Relaxed surfaces of Zr2FeCo (Fm-3m)

Miller indices refer to the conventional cell with roughly a = 6.4 Å. A slab's termination, or an adsorbate's site, needn't be the most stable one. Unless it was free, the lattice is the bulk crystal's, which may come from another functional.

A (110) slab (5 Co, 5 Fe and 10 Zr atoms, net moment 6.9 μB), relaxed in r2SCAN:
20
Lattice="4.5248 0 0 0 6.3991 0 0 0 24.0497" pbc="T T F"
Zr 2.262 1.614 7.489
Zr 2.262 4.785 7.489
Fe 0 0 7.673
Co 0 3.2 7.68
Co 2.262 0 9.73
Fe 2.262 3.2 9.685
Zr 0 1.599 9.764
Zr 0 4.801 9.764
Fe 0 0 12.025
Zr 2.262 1.601 12.025
Co 0 3.2 12.025
Zr 2.262 4.798 12.025
Co 2.262 0 14.32
Zr 0 1.599 14.286
Zr 0 4.801 14.286
Fe 2.262 3.2 14.365
Fe 0 0 16.377
Co 0 3.2 16.37
Zr 2.262 1.614 16.561
Zr 2.262 4.785 16.561

A (211) slab (8 Co, 8 Fe and 16 Zr atoms, net moment 12.9 μB), relaxed in r2SCAN:
32
Lattice="4.5248 0 0 0 11.0835 0 0 0 24.1434" pbc="T T F"
Zr 2.262 0.831 7.586
Zr 2.262 6.452 7.61
Fe 2.262 3.594 7.688
Co 2.262 9.129 7.798
Zr 0 8.365 8.73
Zr 0 2.788 8.773
Fe 0 0.061 8.89
Co 0 5.58 8.858
Fe 2.262 7.315 10.036
Co 2.262 1.787 10.063
Zr 2.262 4.582 10.134
Zr 2.262 10.125 10.157
Zr 0 0.941 11.409
Fe 0 3.683 11.389
Zr 0 6.487 11.379
Co 0 9.219 11.414
Zr 2.262 2.754 12.735
Co 2.262 5.559 12.73
Fe 2.262 0.011 12.755
Zr 2.262 8.292 12.765
Zr 0 4.653 13.986
Zr 0 10.196 14.01
Co 0 1.907 14.08
Fe 0 7.463 14.108
Fe 2.262 3.634 15.254
Co 2.262 9.198 15.286
Zr 2.262 0.907 15.37
Zr 2.262 6.413 15.414
Co 0 5.649 16.345
Fe 0 0.1 16.455
Zr 0 8.326 16.533
Zr 0 2.864 16.558

A (210) slab (16 Co, 16 Fe and 32 Zr atoms, net moment 24.1 μB), relaxed in r2SCAN:
64
Lattice="6.3991 0 0 0 14.3088 0 0 0 26.447" pbc="T T F"
Fe 0 0.019 7.571
Co 3.2 14.099 7.72
Zr 1.599 4.788 8.306
Zr 4.8 4.788 8.306
Zr 1.61 12.074 8.275
Zr 4.789 12.074 8.275
Co 0 2.907 9.107
Fe 3.2 3.017 9.111
Fe 0 10.103 9.126
Co 3.2 10.079 9.162
Zr 1.611 0.752 9.584
Zr 4.788 0.752 9.584
Zr 1.62 7.921 9.57
Zr 4.779 7.921 9.57
Fe 0 5.72 10.228
Co 3.2 5.747 10.276
Co 0 12.879 10.333
Fe 3.2 12.852 10.338
Zr 1.601 3.566 11.143
Zr 4.798 3.566 11.143
Zr 1.599 10.722 11.127
Zr 4.8 10.722 11.127
Fe 3.2 8.523 11.736
Fe 0 1.4 11.803
Co 3.2 1.416 11.812
Co 0 8.552 11.755
Zr 1.601 6.458 12.464
Zr 4.799 6.458 12.464
Zr 1.603 13.617 12.474
Zr 4.796 13.617 12.474
Co 0 4.297 13.222
Fe 3.2 4.296 13.227
Fe 0 11.444 13.221
Co 3.2 11.443 13.225
Zr 1.596 2.123 13.973
Zr 4.803 2.123 13.973
Zr 1.599 9.281 13.983
Zr 4.8 9.281 13.983
Co 0 0.015 14.635
Fe 3.2 0.031 14.644
Fe 0 7.217 14.711
Co 3.2 7.187 14.692
Zr 1.601 5.017 15.32
Zr 4.798 5.017 15.32
Zr 1.599 12.173 15.304
Zr 4.8 12.173 15.304
Fe 0 2.888 16.109
Co 3.2 2.86 16.114
Co 0 9.993 16.171
Fe 3.2 10.02 16.219
Zr 1.589 0.679 16.863
Zr 4.811 0.679 16.863
Zr 1.58 7.819 16.877
Zr 4.819 7.819 16.877
Fe 3.2 5.636 17.321
Co 0 5.661 17.285
Fe 0 12.723 17.336
Co 3.2 12.832 17.34
Zr 1.601 10.951 18.141
Zr 4.798 10.951 18.141
Zr 1.589 3.665 18.172
Zr 4.81 3.665 18.172
Co 0 1.641 18.727
Fe 3.2 1.412 18.876

A (531) slab (10 Co, 10 Fe and 20 Zr atoms, net moment 15.1 μB), relaxed in r2SCAN with the first 16 atoms held:
40
Lattice="7.8372 0 0 -1.3062 7.7276 0 0 0 25.546" pbc="T T F"
Fe 3.919 5.961 10.745
Zr 3.919 0.662 11.015
Co 2.612 3.091 11.286
Zr 1.306 5.52 11.556
Fe 1.306 0.221 11.827
Zr 0 2.649 12.097
Co 6.531 5.078 12.367
Zr 5.225 7.507 12.638
Fe 5.225 2.208 12.908
Zr 3.919 4.637 13.179
Co 2.612 7.065 13.449
Zr 2.612 1.766 13.719
Fe 1.306 4.195 13.99
Zr 0 6.624 14.26
Co 0 1.325 14.531
Zr 6.531 3.753 14.801
Fe 6.435 7.653 7.632
Zr 6.569 2.561 7.906
Co 5.069 4.951 8.265
Zr 3.861 7.352 8.317
Fe 4.111 2.072 8.735
Zr 2.555 4.453 8.84
Co 1.343 6.84 9.271
Zr 1.353 1.497 9.386
Fe 0.017 3.853 9.736
Zr 6.561 6.351 9.894
Co 6.546 1.108 10.158
Zr 5.206 3.55 10.506
Fe 5.239 6.134 15.113
Zr 5.258 0.853 15.27
Co 3.91 3.297 15.716
Zr 2.549 5.793 16.002
Fe 2.637 0.552 16.061
Zr 1.292 2.914 16.405
Co -0.139 5.265 16.517
Zr -1.182 7.678 17
Fe 6.399 2.378 17.191
Co 4.162 7.314 17.432
Zr 5.23 4.841 17.485
Zr 3.926 1.711 17.902

A (531) slab (10 Co, 10 Fe and 20 Zr atoms, net moment 15.1 μB), relaxed in r2SCAN with the first 16 atoms held:
40
Lattice="7.8372 0 0 -1.3062 7.7276 0 0 0 25.546" pbc="T T F"
Co 1.306 6.844 10.745
Zr 1.306 1.546 11.015
Fe 0 3.974 11.286
Zr 6.531 6.403 11.556
Co 6.531 1.104 11.827
Zr 5.225 3.533 12.097
Fe 3.919 5.961 12.367
Zr 3.919 0.662 12.638
Co 2.612 3.091 12.908
Zr 1.306 5.52 13.179
Fe 1.306 0.221 13.449
Zr 0 2.649 13.719
Co 6.531 5.078 13.99
Zr 5.225 7.507 14.26
Fe 5.225 2.208 14.531
Zr 3.919 4.637 14.801
Co 5.012 0.902 7.761
Zr 3.954 3.348 7.94
Fe 2.414 5.791 8.168
Zr 2.523 0.519 8.336
Co 1.437 2.982 8.763
Zr -0.135 5.27 8.828
Zr 6.595 2.356 9.348
Fe -1.243 7.687 9.305
Co 5.222 4.751 9.757
Zr 3.957 7.253 9.884
Fe 3.913 2.013 10.169
Zr 2.585 4.448 10.52
Co 2.622 7.049 15.112
Zr 2.658 1.731 15.281
Fe 1.276 4.178 15.762
Zr -0.048 6.668 15.96
Co 0.024 1.41 16.065
Zr 6.46 3.793 16.421
Fe 5.104 6.201 16.516
Zr 5.368 0.916 17.007
Co 3.791 3.239 17.071
Zr 2.708 5.697 17.463
Fe 2.869 0.466 17.56
Zr 1.335 2.697 17.869

A (331) slab (14 Co, 14 Fe and 28 Zr atoms, net moment 21.9 μB), relaxed in r2SCAN:
56
Lattice="9.0497 0 0 2.2624 9.8616 0 0 0 25.2763" pbc="T T F"
Co 4.531 2.543 7.795
Zr 2.047 1.711 7.971
Zr 7.009 1.697 7.963
Fe 4.528 0.234 8.203
Fe 9.042 0.075 8.495
Zr 4.435 8.318 8.565
Zr 9.136 8.303 8.574
Co 2.262 6.782 9.149
Co 6.787 6.824 9.079
Zr 9.056 5.12 9.241
Zr 4.521 5.16 9.206
Fe 2.273 3.607 9.773
Fe 6.775 3.602 9.765
Zr 4.525 2.078 10.178
Zr 9.05 2.1 10.19
Co 2.259 0.519 10.375
Co 6.79 0.514 10.377
Zr 6.787 8.807 10.736
Zr 2.262 8.807 10.821
Fe 4.526 7.245 11.051
Fe 9.048 7.235 11.055
Zr 2.261 5.696 11.514
Zr 6.789 5.709 11.488
Co 4.529 4.208 11.851
Co 9.046 4.209 11.903
Zr 2.254 2.61 12.333
Zr 6.796 2.613 12.331
Fe 4.526 1.016 12.632
Fe 9.048 1.06 12.644
Zr 4.534 9.328 12.943
Zr 9.041 9.325 12.945
Co 2.258 7.729 13.425
Co 6.791 7.728 13.373
Zr 4.526 6.241 13.762
Zr 9.048 6.229 13.789
Fe 2.262 4.693 14.225
Fe 6.789 4.703 14.221
Zr 4.525 3.13 14.456
Zr 9.05 3.131 14.541
Co 2.266 1.557 14.901
Co 6.785 1.562 14.899
Zr 6.787 9.838 15.087
Zr 2.262 9.859 15.099
Fe 4.514 8.331 15.503
Fe 9.062 8.336 15.511
Zr 6.78 6.817 16.035
Co 4.525 5.155 16.128
Zr 2.266 6.778 16.07
Co 9.05 5.114 16.197
Zr 2.352 3.62 16.712
Zr 6.701 3.635 16.702
Fe 4.533 2.002 16.781
Fe 9.046 1.842 17.073
Zr 2.478 0.366 17.306
Zr 6.566 0.379 17.313
Co 2.257 9.395 17.482

A (210) slab (8 Co, 8 Fe and 16 Zr atoms, net moment 12.9 μB), relaxed in r2SCAN with the first 12 atoms held:
32
Lattice="6.3991 0 0 -3.1995 7.1544 0 0 0 25.7316" pbc="T T F"
Zr -1.6 3.577 11.077
Zr 1.6 3.577 11.077
Fe 0 1.431 11.793
Co 3.2 1.431 11.793
Zr -1.6 6.439 12.508
Zr 1.6 6.439 12.508
Co 0 4.293 13.224
Fe 3.2 4.293 13.224
Zr 1.6 2.146 13.939
Zr 4.799 2.146 13.939
Co 0 0 14.654
Fe 3.2 0 14.654
Fe 0 0.092 7.59
Co 0 7.022 7.737
Zr -1.572 4.979 8.206
Zr 1.572 4.979 8.206
Fe 3.2 2.847 8.884
Co 0 2.904 9.065
Zr 1.598 0.726 9.621
Zr 4.801 0.726 9.621
Fe 0 5.679 10.311
Co 3.2 5.708 10.316
Zr -1.603 4.988 15.307
Zr 1.603 4.988 15.307
Fe 0 2.828 16.181
Co 3.2 2.813 16.152
Zr 1.629 0.641 16.832
Zr 4.77 0.641 16.832
Fe 3.2 5.527 17.324
Co 0 5.629 17.285
Zr -1.596 3.748 18.12
Zr 1.596 3.748 18.12
